Relaxed structures from a DFT study of Rh(CH2CHCH2)2(CH2CCH2) adsorbed on Si-terminated MnP-type RhSi(011) (axes b < a < c)

They can include metastable forms and reference structures, such as a clean host or a free molecule. Learned potentials proposed many of the starting structures, and made any amorphous part.

A slab (C9H14Rh49Si48), relaxed in rev-vdW-DF2 with the first 48 atoms held:
120
Lattice="13.2151 0 0 -5.5688 11.9845 0 0 0 25" pbc="T T F"
Si 12.645 1.027 6
Si 5.431 1.414 6
Si 7.949 4.023 6
Si 0.735 4.41 6
Si 3.253 7.019 6
Si 9.255 7.406 6
Si -1.443 10.016 6
Si 4.559 10.403 6
Rh 10.353 0.718 6.726
Rh 1.421 2.201 6.726
Rh 5.657 3.714 6.726
Rh 9.94 5.197 6.726
Rh 0.961 6.71 6.726
Rh 5.244 8.194 6.726
Rh -3.735 9.707 6.726
Rh 0.548 11.19 6.726
Rh 3.475 0.243 6.992
Rh 7.711 1.756 6.992
Rh -1.221 3.239 6.992
Rh 3.015 4.752 6.992
Rh 7.298 6.235 6.992
Rh -1.681 7.748 6.992
Rh 2.602 9.231 6.992
Rh 6.838 10.744 6.992
Si 3.701 2.543 7.718
Si 9.702 2.93 7.718
Si -0.995 5.539 7.718
Si 5.006 5.926 7.718
Si 7.524 8.535 7.718
Si 0.31 8.922 7.718
Si 2.828 11.531 7.718
Si -4.386 11.918 7.718
Si 0.161 2.173 8.795
Si 6.162 2.559 8.795
Si 8.68 5.169 8.795
Si 1.466 5.556 8.795
Si 3.984 8.165 8.795
Si -3.23 8.552 8.795
Si -0.712 11.161 8.795
Si 5.289 11.548 8.795
Rh 6.848 0.35 9.521
Rh 11.084 1.863 9.521
Rh 2.152 3.346 9.521
Rh 6.388 4.859 9.521
Rh -2.544 6.343 9.521
Rh 1.692 7.856 9.521
Rh 5.975 9.339 9.521
Rh -3.004 10.852 9.521
Rh 4.223 1.387 9.739
Rh 8.435 2.926 9.706
Rh -0.466 4.392 9.703
Rh 3.747 5.918 9.742
Rh 8.047 7.373 9.708
Rh -0.952 8.922 9.73
Rh 3.357 10.383 9.721
Rh 7.577 11.934 9.74
Si 9.102 0.728 10.422
Si 10.446 4.081 10.448
Si 8.261 9.714 10.432
Si 1.934 1.065 10.54
Si 4.429 3.692 10.483
Si -0.269 6.704 10.477
Si 5.764 7.071 10.478
Si 1.047 10.09 10.498
Si 11.664 0.82 11.653
Si 0.922 3.429 11.658
Si 7 3.745 11.665
Si 9.431 6.397 11.657
Si 2.306 6.755 11.673
Si 4.777 9.35 11.674
Si 5.652 0.405 11.762
Si -2.443 9.804 11.755
Rh 7.736 1.526 12.196
Rh -1.376 3.174 12.155
Rh 7.119 6.126 12.211
Rh -1.701 7.554 12.234
Rh 2.433 9.128 12.194
Rh 6.785 10.57 12.171
Rh 3.296 0.145 12.297
Rh 3.012 4.539 12.267
Rh 8.793 8.564 12.348
Rh 4.161 11.539 12.347
Rh 9.222 4.114 12.449
Rh 5.022 2.608 12.494
Rh 0.311 5.623 12.492
Rh 4.538 7.125 12.476
Rh -0.158 10.144 12.516
Rh 0.642 1.117 12.606
Si 2.706 2.294 13.047
Si -1.997 5.293 13.039
Si 0.547 7.937 13.042
Si 5.253 4.92 13.061
Si 9.904 1.901 13.198
Si 6.572 8.322 13.251
Si -4.283 10.839 13.312
Si 1.964 11.282 13.317
Rh 5.697 11.022 14.605
C -0.209 1.387 14.907
C 11.707 0.889 14.955
C 10.535 1.78 15.026
H -0.086 2.453 15.135
H 0.628 0.755 15.196
C 6.775 8.551 15.166
H 3.704 9.459 15.218
C -4.522 10.316 15.166
C 2.424 11.229 15.212
H -3.865 9.435 15.321
H 10.795 2.794 15.374
H 7.527 7.775 15.424
C 3.716 10.514 15.533
H 7.971 0.267 15.622
H 9.718 1.379 15.639
C 7.259 9.934 15.555
H 5.853 8.269 15.704
H 1.622 10.66 15.722
H -4.143 11.096 15.846
C 4.641 10.874 16.53
H 7.117 10.132 16.627
H 5.148 10.094 17.101
H 4.536 11.828 17.051

A slab (C9H14Rh49Si48), relaxed in rev-vdW-DF2 with the first 48 atoms held:
120
Lattice="13.2151 0 0 -5.5688 11.9845 0 0 0 25" pbc="T T F"
Si 12.645 1.027 6
Si 5.431 1.414 6
Si 7.949 4.023 6
Si 0.735 4.41 6
Si 3.253 7.019 6
Si 9.255 7.406 6
Si -1.443 10.016 6
Si 4.559 10.403 6
Rh 10.353 0.718 6.726
Rh 1.421 2.201 6.726
Rh 5.657 3.714 6.726
Rh 9.94 5.197 6.726
Rh 0.961 6.71 6.726
Rh 5.244 8.194 6.726
Rh -3.735 9.707 6.726
Rh 0.548 11.19 6.726
Rh 3.475 0.243 6.992
Rh 7.711 1.756 6.992
Rh -1.221 3.239 6.992
Rh 3.015 4.752 6.992
Rh 7.298 6.235 6.992
Rh -1.681 7.748 6.992
Rh 2.602 9.231 6.992
Rh 6.838 10.744 6.992
Si 3.701 2.543 7.718
Si 9.702 2.93 7.718
Si -0.995 5.539 7.718
Si 5.006 5.926 7.718
Si 7.524 8.535 7.718
Si 0.31 8.922 7.718
Si 2.828 11.531 7.718
Si -4.386 11.918 7.718
Si 0.161 2.173 8.795
Si 6.162 2.559 8.795
Si 8.68 5.169 8.795
Si 1.466 5.556 8.795
Si 3.984 8.165 8.795
Si -3.23 8.552 8.795
Si -0.712 11.161 8.795
Si 5.289 11.548 8.795
Rh 6.848 0.35 9.521
Rh 11.084 1.863 9.521
Rh 2.152 3.346 9.521
Rh 6.388 4.859 9.521
Rh -2.544 6.343 9.521
Rh 1.692 7.856 9.521
Rh 5.975 9.339 9.521
Rh -3.004 10.852 9.521
Rh 8.448 2.933 9.741
Rh -0.48 4.39 9.72
Rh 3.738 5.913 9.723
Rh 8.054 7.387 9.704
Rh -0.953 8.908 9.737
Rh 3.351 10.376 9.714
Rh 7.57 11.908 9.73
Rh 4.238 1.413 9.759
Si 9.13 0.715 10.449
Si 5.764 7.073 10.434
Si 1.929 1.086 10.475
Si 4.44 3.716 10.483
Si 10.405 4.089 10.529
Si -0.274 6.694 10.482
Si 8.251 9.692 10.476
Si 1.059 10.075 10.473
Si 4.734 9.416 11.65
Si 5.65 0.401 11.676
Si 11.674 0.784 11.679
Si 0.9 3.438 11.652
Si 6.977 3.816 11.691
Si 9.423 6.405 11.664
Si 2.283 6.751 11.657
Si -2.392 9.751 11.668
Rh 3.307 0.15 12.239
Rh 7.677 1.556 12.216
Rh -1.425 3.142 12.191
Rh 3.032 4.536 12.227
Rh 7.134 6.167 12.18
Rh 2.417 9.135 12.204
Rh 6.823 10.549 12.242
Rh -1.698 7.528 12.282
Rh 4.508 7.131 12.397
Rh 4.121 11.578 12.394
Rh 0.701 1.153 12.491
Rh 5.049 2.602 12.51
Rh 0.321 5.613 12.494
Rh 8.829 8.611 12.485
Rh -0.17 10.133 12.463
Rh 9.132 4.052 12.798
Si 2.713 2.337 13.039
Si -1.981 5.267 12.999
Si 6.514 8.298 13.032
Si -4.161 10.921 13.028
Si 0.545 7.935 13.06
Si 9.999 1.809 13.293
Si 5.227 4.982 13.252
Si 1.875 11.301 13.251
H 5.136 0.609 14.519
Rh 7.06 2.719 14.544
C 9.003 3.234 14.959
C 9.446 4.58 14.966
C 5.475 5.302 15.143
H 8.754 5.412 15.107
C 1.968 11.501 15.144
C 9.973 2.123 15.19
H 6.315 6.005 15.244
C 5.649 1.189 15.293
H 10.468 4.781 15.329
H 3.04 11.403 15.393
H 4.547 5.803 15.476
H 10.94 2.442 15.613
H 1.46 10.649 15.634
C 6.943 0.787 15.679
H 9.568 1.271 15.746
C 5.69 4.037 15.868
H 4.978 1.632 16.029
H 4.783 3.448 16.006
C 6.834 3.703 16.581
H 7.302 1.072 16.674
H 7.613 4.447 16.737
H 6.802 2.898 17.317

A slab (C9H14Rh49Si48), relaxed in rev-vdW-DF2 with the first 48 atoms held:
120
Lattice="13.2151 0 0 -5.5688 11.9845 0 0 0 25" pbc="T T F"
Si 12.645 1.027 6
Si 5.431 1.414 6
Si 7.949 4.023 6
Si 0.735 4.41 6
Si 3.253 7.019 6
Si 9.255 7.406 6
Si -1.443 10.016 6
Si 4.559 10.403 6
Rh 10.353 0.718 6.726
Rh 1.421 2.201 6.726
Rh 5.657 3.714 6.726
Rh 9.94 5.197 6.726
Rh 0.961 6.71 6.726
Rh 5.244 8.194 6.726
Rh -3.735 9.707 6.726
Rh 0.548 11.19 6.726
Rh 3.475 0.243 6.992
Rh 7.711 1.756 6.992
Rh -1.221 3.239 6.992
Rh 3.015 4.752 6.992
Rh 7.298 6.235 6.992
Rh -1.681 7.748 6.992
Rh 2.602 9.231 6.992
Rh 6.838 10.744 6.992
Si 3.701 2.543 7.718
Si 9.702 2.93 7.718
Si -0.995 5.539 7.718
Si 5.006 5.926 7.718
Si 7.524 8.535 7.718
Si 0.31 8.922 7.718
Si 2.828 11.531 7.718
Si -4.386 11.918 7.718
Si 0.161 2.173 8.795
Si 6.162 2.559 8.795
Si 8.68 5.169 8.795
Si 1.466 5.556 8.795
Si 3.984 8.165 8.795
Si -3.23 8.552 8.795
Si -0.712 11.161 8.795
Si 5.289 11.548 8.795
Rh 6.848 0.35 9.521
Rh 11.084 1.863 9.521
Rh 2.152 3.346 9.521
Rh 6.388 4.859 9.521
Rh -2.544 6.343 9.521
Rh 1.692 7.856 9.521
Rh 5.975 9.339 9.521
Rh -3.004 10.852 9.521
Rh 4.23 1.391 9.729
Rh 8.434 2.915 9.722
Rh -0.462 4.377 9.702
Rh 3.739 5.926 9.707
Rh 8.049 7.389 9.733
Rh -0.956 8.924 9.709
Rh 3.35 10.381 9.734
Rh 7.578 11.941 9.773
Si 4.426 3.705 10.445
Si 10.459 4.084 10.448
Si -0.285 6.732 10.413
Si 9.123 0.71 10.493
Si 1.945 1.081 10.513
Si 5.747 7.073 10.474
Si 8.244 9.699 10.493
Si 1.054 10.057 10.509
Si 5.605 0.396 11.686
Si 11.628 0.789 11.719
Si 0.97 3.348 11.66
Si 6.988 3.752 11.661
Si 9.451 6.437 11.696
Si 2.247 6.797 11.703
Si 4.721 9.435 11.671
Si -2.376 9.77 11.671
Rh 7.7 1.537 12.23
Rh -1.397 3.126 12.18
Rh 3.019 4.578 12.162
Rh 7.129 6.136 12.232
Rh -1.674 7.533 12.18
Rh 3.289 0.168 12.261
Rh 0.301 5.51 12.293
Rh 2.426 9.125 12.259
Rh 6.818 10.539 12.281
Rh 5.004 2.599 12.432
Rh 9.207 4.13 12.39
Rh 0.636 1.135 12.547
Rh 4.526 7.136 12.487
Rh 8.841 8.623 12.509
Rh -0.166 10.081 12.52
Rh 4.124 11.607 12.484
Si 5.207 4.908 13.018
Si 6.52 8.311 13.031
Si -1.974 5.345 13.136
Si -4.149 10.936 13.052
Si 1.827 11.283 13.093
Si 2.753 2.363 13.243
Si 9.913 1.975 13.287
Si 0.494 7.771 13.31
Rh -0.777 4.119 14.679
C 0.65 2.532 14.799
H 12.369 0.942 14.861
C 0.207 1.209 14.898
H 9.527 4.709 14.944
C 2.121 2.72 15.013
H 1.816 6.675 15.111
C 0.803 7.111 15.12
C 10.065 2.033 15.207
H 2.429 3.734 15.294
H 0.849 0.468 15.401
H 10.484 1.071 15.546
C 10.43 4.548 15.548
H 9.023 2.052 15.585
H 2.55 1.982 15.716
C -0.2 6.175 15.732
C 10.829 3.2 15.793
H 0.834 8.009 15.77
H -1.18 6.635 15.886
H 10.555 5.297 16.334
C 0.104 5.026 16.479
H 1.146 4.728 16.604
H 11.312 2.989 16.754
H -0.561 4.729 17.297

A slab (C9H14Rh49Si48), relaxed in rev-vdW-DF2 with the first 48 atoms held:
120
Lattice="13.2151 0 0 -5.5688 11.9845 0 0 0 25" pbc="T T F"
Si 12.645 1.027 6
Si 5.431 1.414 6
Si 7.949 4.023 6
Si 0.735 4.41 6
Si 3.253 7.019 6
Si 9.255 7.406 6
Si -1.443 10.016 6
Si 4.559 10.403 6
Rh 10.353 0.718 6.726
Rh 1.421 2.201 6.726
Rh 5.657 3.714 6.726
Rh 9.94 5.197 6.726
Rh 0.961 6.71 6.726
Rh 5.244 8.194 6.726
Rh -3.735 9.707 6.726
Rh 0.548 11.19 6.726
Rh 3.475 0.243 6.992
Rh 7.711 1.756 6.992
Rh -1.221 3.239 6.992
Rh 3.015 4.752 6.992
Rh 7.298 6.235 6.992
Rh -1.681 7.748 6.992
Rh 2.602 9.231 6.992
Rh 6.838 10.744 6.992
Si 3.701 2.543 7.718
Si 9.702 2.93 7.718
Si -0.995 5.539 7.718
Si 5.006 5.926 7.718
Si 7.524 8.535 7.718
Si 0.31 8.922 7.718
Si 2.828 11.531 7.718
Si -4.386 11.918 7.718
Si 0.161 2.173 8.795
Si 6.162 2.559 8.795
Si 8.68 5.169 8.795
Si 1.466 5.556 8.795
Si 3.984 8.165 8.795
Si -3.23 8.552 8.795
Si -0.712 11.161 8.795
Si 5.289 11.548 8.795
Rh 6.848 0.35 9.521
Rh 11.084 1.863 9.521
Rh 2.152 3.346 9.521
Rh 6.388 4.859 9.521
Rh -2.544 6.343 9.521
Rh 1.692 7.856 9.521
Rh 5.975 9.339 9.521
Rh -3.004 10.852 9.521
Rh 4.229 1.41 9.736
Rh 8.439 2.925 9.733
Rh -0.47 4.399 9.721
Rh 3.731 5.929 9.736
Rh 8.054 7.392 9.688
Rh -0.954 8.894 9.732
Rh 3.359 10.385 9.734
Rh 7.564 11.902 9.727
Si 5.765 7.084 10.423
Si 1.073 10.051 10.44
Si 9.123 0.71 10.471
Si 1.927 1.089 10.454
Si 4.414 3.735 10.517
Si 10.443 4.088 10.456
Si 8.238 9.687 10.487
Si -0.227 6.649 10.604
Si 9.423 6.47 11.626
Si -2.432 9.745 11.646
Si 5.601 0.479 11.667
Si 11.698 0.77 11.652
Si 0.926 3.514 11.656
Si 6.974 3.809 11.7
Si 2.163 6.75 11.725
Si 4.766 9.385 11.694
Rh 7.124 6.167 12.123
Rh 3.291 0.151 12.22
Rh 7.704 1.58 12.247
Rh -1.384 3.169 12.191
Rh -1.655 7.554 12.242
Rh 2.425 9.107 12.222
Rh 6.818 10.543 12.241
Rh 2.986 4.585 12.367
Rh 4.457 7.057 12.406
Rh -0.197 10.148 12.379
Rh 0.706 1.164 12.454
Rh 5.014 2.651 12.5
Rh 9.232 4.163 12.49
Rh 8.805 8.606 12.499
Rh 4.142 11.61 12.479
Rh 0.308 5.575 12.908
Si 9.931 1.941 13.028
Si 2.713 2.326 13.018
Si -2.037 5.373 13.026
Si -4.191 10.919 13.045
Si 1.832 11.291 12.966
Si 6.503 8.246 13.246
Si 5.321 4.96 13.267
Si 0.432 8.081 13.438
Rh 2.538 6.874 14.321
H 0.642 3.251 14.532
C 4.659 6.993 14.58
C 0.098 4.159 14.801
C 5.522 8.166 14.925
H 5.002 9.135 14.933
H -0.954 3.995 15.038
C 5.265 5.674 15.039
H 2.868 9.444 15.234
C 0.17 8.592 15.293
H 2.733 4.399 15.378
C 0.753 5.205 15.445
H 0.083 9.687 15.375
H 6.252 5.789 15.518
H 4.612 5.082 15.691
C 2.177 5.295 15.677
H -0.758 8.136 15.665
H 6.125 8.049 15.842
C 2.677 8.535 15.807
H 0.106 5.928 15.947
C 1.387 8.041 15.958
H 3.433 8.264 16.544
H 2.469 5.657 16.671
H 1.229 7.335 16.775
